Relaxed structures from a DFT study of atomic P on the Al/Co-terminated CoAl(110) surface; 1.5 P atoms/nm²

They can include metastable forms, forms that only their symmetry keeps from distorting, and reference structures, such as a clean host or a free molecule. Many lattices were held, and may come from another functional. Learned potentials proposed many of the starting structures, and made any amorphous part.

A slab (36 Al, 36 Co and 1 P atoms), relaxed in rev-vdW-DF2 with the first 24 atoms held:
73
Lattice="8.509 0 0 -2.8363 8.0223 0 0 0 23.5" pbc="T T F"
Al 0 0 5.5
Co 6.145 0.669 5.5
Al 3.782 1.337 5.5
Co 1.418 2.006 5.5
Al -0.945 2.674 5.5
Co 5.2 3.343 5.5
Al 2.836 4.011 5.5
Co 0.473 4.68 5.5
Al -1.891 5.348 5.5
Co 4.255 6.017 5.5
Al 1.891 6.685 5.5
Co -0.473 7.354 5.5
Co 4.255 0 7.506
Al 1.891 0.669 7.506
Co -0.473 1.337 7.506
Al 5.673 2.006 7.506
Co 3.309 2.674 7.506
Al 0.945 3.343 7.506
Co -1.418 4.011 7.506
Al 4.727 4.68 7.506
Co 2.364 5.348 7.506
Al 0 6.017 7.506
Co -2.364 6.685 7.506
Al 3.782 7.354 7.506
Al 0 0 9.503
Co 6.146 0.668 9.51
Al 3.781 1.338 9.504
Co 1.418 2.007 9.515
Al -0.946 2.674 9.504
Co 5.199 3.343 9.514
Al 2.837 4.011 9.505
Co 0.474 4.679 9.514
Al -1.891 5.348 9.504
Co 4.255 6.016 9.515
Al 1.891 6.685 9.504
Co -0.473 7.354 9.51
Co 4.255 0 11.502
Al 1.893 0.667 11.523
Co -0.471 1.338 11.507
Al 5.672 2.004 11.523
Co 3.308 2.675 11.513
Al 0.946 3.343 11.528
Co -1.418 4.011 11.507
Al 4.727 4.679 11.528
Co 2.365 5.347 11.513
Al 0.002 6.018 11.523
Co 6.144 6.685 11.507
Al 3.78 7.355 11.523
Al 0.001 0 13.518
Co 6.145 0.667 13.508
Al 3.787 1.324 13.524
Co 1.435 2.008 13.519
Al 7.56 2.672 13.518
Co 5.182 3.334 13.517
Al 2.837 4.011 13.535
Co 0.491 4.688 13.517
Al -1.886 5.35 13.518
Co 4.239 6.014 13.519
Al 1.887 6.698 13.524
Co -0.471 7.355 13.508
Co 8.033 1.323 15.433
Co -1.418 4.011 15.422
Co -2.359 6.7 15.433
Co 4.255 0 15.456
Co 3.302 2.696 15.53
Co 2.372 5.326 15.53
Al 0.87 3.314 15.627
Al 4.803 4.709 15.628
Al 1.882 0.665 15.659
Al 5.689 2.009 15.652
Al -0.015 6.014 15.653
Al 3.792 7.357 15.657
P 2.837 4.012 17.175

A slab (36 Al, 36 Co and 1 P atoms), relaxed in rev-vdW-DF2 with the first 24 atoms held:
73
Lattice="8.509 0 0 -2.8363 8.0223 0 0 0 23.5" pbc="T T F"
Al 0 0 5.5
Co 6.145 0.669 5.5
Al 3.782 1.337 5.5
Co 1.418 2.006 5.5
Al -0.945 2.674 5.5
Co 5.2 3.343 5.5
Al 2.836 4.011 5.5
Co 0.473 4.68 5.5
Al -1.891 5.348 5.5
Co 4.255 6.017 5.5
Al 1.891 6.685 5.5
Co -0.473 7.354 5.5
Co 4.255 0 7.506
Al 1.891 0.669 7.506
Co -0.473 1.337 7.506
Al 5.673 2.006 7.506
Co 3.309 2.674 7.506
Al 0.945 3.343 7.506
Co -1.418 4.011 7.506
Al 4.727 4.68 7.506
Co 2.364 5.348 7.506
Al 0 6.017 7.506
Co -2.364 6.685 7.506
Al 3.782 7.354 7.506
Al -0.001 0 9.506
Co 6.144 0.669 9.515
Al 3.78 1.34 9.503
Co 1.415 2.005 9.517
Al -0.946 2.674 9.504
Co 5.2 3.343 9.512
Al 2.837 4.008 9.502
Co 0.473 4.678 9.512
Al -1.891 5.348 9.503
Co 4.255 6.016 9.515
Al 1.89 6.685 9.502
Co -0.475 7.354 9.516
Co 4.252 0.007 11.506
Al 1.892 0.671 11.523
Co 8.03 1.339 11.517
Al 5.67 2.008 11.522
Co 3.305 2.674 11.518
Al 0.942 3.345 11.527
Co 7.088 4.01 11.51
Al 4.728 4.676 11.522
Co 2.37 5.342 11.504
Al -0.007 6.009 11.515
Co 6.143 6.68 11.52
Al 3.782 7.354 11.516
Al 0.033 0.015 13.503
Co 6.172 0.644 13.542
Al 3.791 1.336 13.537
Co 1.407 2.008 13.521
Al 7.555 2.683 13.538
Co 5.195 3.342 13.504
Al 2.835 4.02 13.544
Co 0.469 4.675 13.521
Al 6.618 5.333 13.542
Co 4.259 6.05 13.542
Al 1.848 6.666 13.459
Co -0.484 7.345 13.519
Co 2.399 5.453 15.435
P 3.7 7.324 15.357
Co 1.511 7.962 15.421
Co 7.953 1.276 15.496
Co 3.302 2.678 15.452
Co 7.085 4.002 15.473
Co 6.036 6.689 15.493
Al 1.941 0.67 15.584
Al 5.635 2.034 15.689
Al 0.946 3.347 15.661
Al 4.721 4.634 15.688
Al -0.024 6.019 15.661
Al 5.478 7.957 17.36

A slab (36 Al, 36 Co and 1 P atoms), relaxed in rev-vdW-DF2 with the first 24 atoms held:
73
Lattice="8.509 0 0 -2.8363 8.0223 0 0 0 23.5" pbc="T T F"
Al 0 0 5.5
Co 6.145 0.669 5.5
Al 3.782 1.337 5.5
Co 1.418 2.006 5.5
Al -0.945 2.674 5.5
Co 5.2 3.343 5.5
Al 2.836 4.011 5.5
Co 0.473 4.68 5.5
Al -1.891 5.348 5.5
Co 4.255 6.017 5.5
Al 1.891 6.685 5.5
Co -0.473 7.354 5.5
Co 4.255 0 7.506
Al 1.891 0.669 7.506
Co -0.473 1.337 7.506
Al 5.673 2.006 7.506
Co 3.309 2.674 7.506
Al 0.945 3.343 7.506
Co -1.418 4.011 7.506
Al 4.727 4.68 7.506
Co 2.364 5.348 7.506
Al 0 6.017 7.506
Co -2.364 6.685 7.506
Al 3.782 7.354 7.506
Al 0.237 0.062 9.33
Co 5.917 0.886 9.498
Al 7.491 2.69 9.539
Al 6.58 5.298 9.545
Co 4.234 5.727 9.497
Al 3.633 1.328 9.583
Co 1.348 2.039 9.565
Co 5.097 3.311 9.586
Al 2.725 3.955 9.582
Co 0.4 4.663 9.576
Al 1.862 6.656 9.592
Co -0.465 7.289 9.573
P 4.163 7.503 10.497
Al 1.662 0.598 11.63
Co 7.787 1.242 11.585
Al 0.705 3.255 11.64
Co 6.858 3.933 11.617
Co 5.891 6.612 11.59
Al 5.412 1.936 11.709
Co 3.067 2.596 11.651
Al 4.482 4.579 11.711
Co 2.099 5.215 11.676
Al -0.226 5.936 11.658
Co 1.134 7.958 11.67
Al 3.237 7.153 12.361
Co 1.089 1.886 13.64
Al 3.44 1.234 13.718
Al 7.264 2.572 13.674
Co 4.892 3.236 13.719
Al 2.507 3.878 13.722
Co 0.149 4.546 13.668
Al 6.331 5.241 13.681
Co -0.831 7.256 13.659
Al 5.348 7.917 13.745
Co 5.766 0.676 13.907
Co 3.972 5.775 13.916
Al 1.445 6.535 13.883
Co 7.661 1.232 15.643
Co 6.745 3.886 15.617
Co 5.79 6.541 15.648
Co 2.951 2.546 15.65
Co 2.021 5.177 15.712
Co 1.031 7.946 15.712
Al 1.514 0.552 15.829
Al 0.59 3.207 15.825
Al -0.358 5.889 15.859
Al 3.414 7.23 15.946
Al 5.306 1.931 15.99
Al 4.401 4.506 15.99

A slab (36 Al, 36 Co and 1 P atoms), relaxed in rev-vdW-DF2 with the first 24 atoms held:
73
Lattice="8.509 0 0 -2.8363 8.0223 0 0 0 23.5" pbc="T T F"
Al 0 0 5.5
Co 6.145 0.669 5.5
Al 3.782 1.337 5.5
Co 1.418 2.006 5.5
Al -0.945 2.674 5.5
Co 5.2 3.343 5.5
Al 2.836 4.011 5.5
Co 0.473 4.68 5.5
Al -1.891 5.348 5.5
Co 4.255 6.017 5.5
Al 1.891 6.685 5.5
Co -0.473 7.354 5.5
Co 4.255 0 7.506
Al 1.891 0.669 7.506
Co -0.473 1.337 7.506
Al 5.673 2.006 7.506
Co 3.309 2.674 7.506
Al 0.945 3.343 7.506
Co -1.418 4.011 7.506
Al 4.727 4.68 7.506
Co 2.364 5.348 7.506
Al 0 6.017 7.506
Co -2.364 6.685 7.506
Al 3.782 7.354 7.506
Al 0.011 0.008 9.513
Co 6.153 0.652 9.503
Al 3.783 1.334 9.524
Co 1.42 2.006 9.531
Al -0.943 2.671 9.526
Co 5.206 3.326 9.505
Al 2.824 4.003 9.5
Co 0.47 4.67 9.529
Al -1.877 5.348 9.501
Co 4.24 6.055 9.455
Al 1.879 6.683 9.515
Co -0.469 7.355 9.528
Al 4.688 4.785 11.311
Al 1.915 0.678 11.544
Al 5.709 1.915 11.496
Co 2.345 5.33 11.526
Al 0.001 6.006 11.543
Co -2.347 6.69 11.521
Al 3.79 7.328 11.536
Co 1.432 8.007 11.547
Co -0.461 1.316 11.551
Co 3.377 2.717 11.578
Al 0.929 3.327 11.553
Co 7.007 4 11.586
P 5.119 3.614 13.31
Co 4.311 5.834 13.474
Co -0.431 7.376 13.538
Co 6.2 0.527 13.56
Al 3.808 1.301 13.574
Co 1.429 1.959 13.552
Al -0.911 2.619 13.585
Al 2.69 3.979 13.598
Co 0.443 4.664 13.554
Al -1.775 5.447 13.592
Al 1.907 6.635 13.595
Al -2.815 7.971 13.595
Co 5.547 2.397 14.965
Co 4.35 0.061 15.528
Co 7.918 1.289 15.543
Co 3.243 2.601 15.542
Co -1.344 4.038 15.523
Co 2.384 5.257 15.517
Co -2.335 6.609 15.522
Al 3.824 7.19 15.649
Al 1.854 0.614 15.705
Al 0.919 3.274 15.717
Al 0.081 6.058 15.723
Al 4.739 4.609 15.834
Al 5.89 1.328 16.949
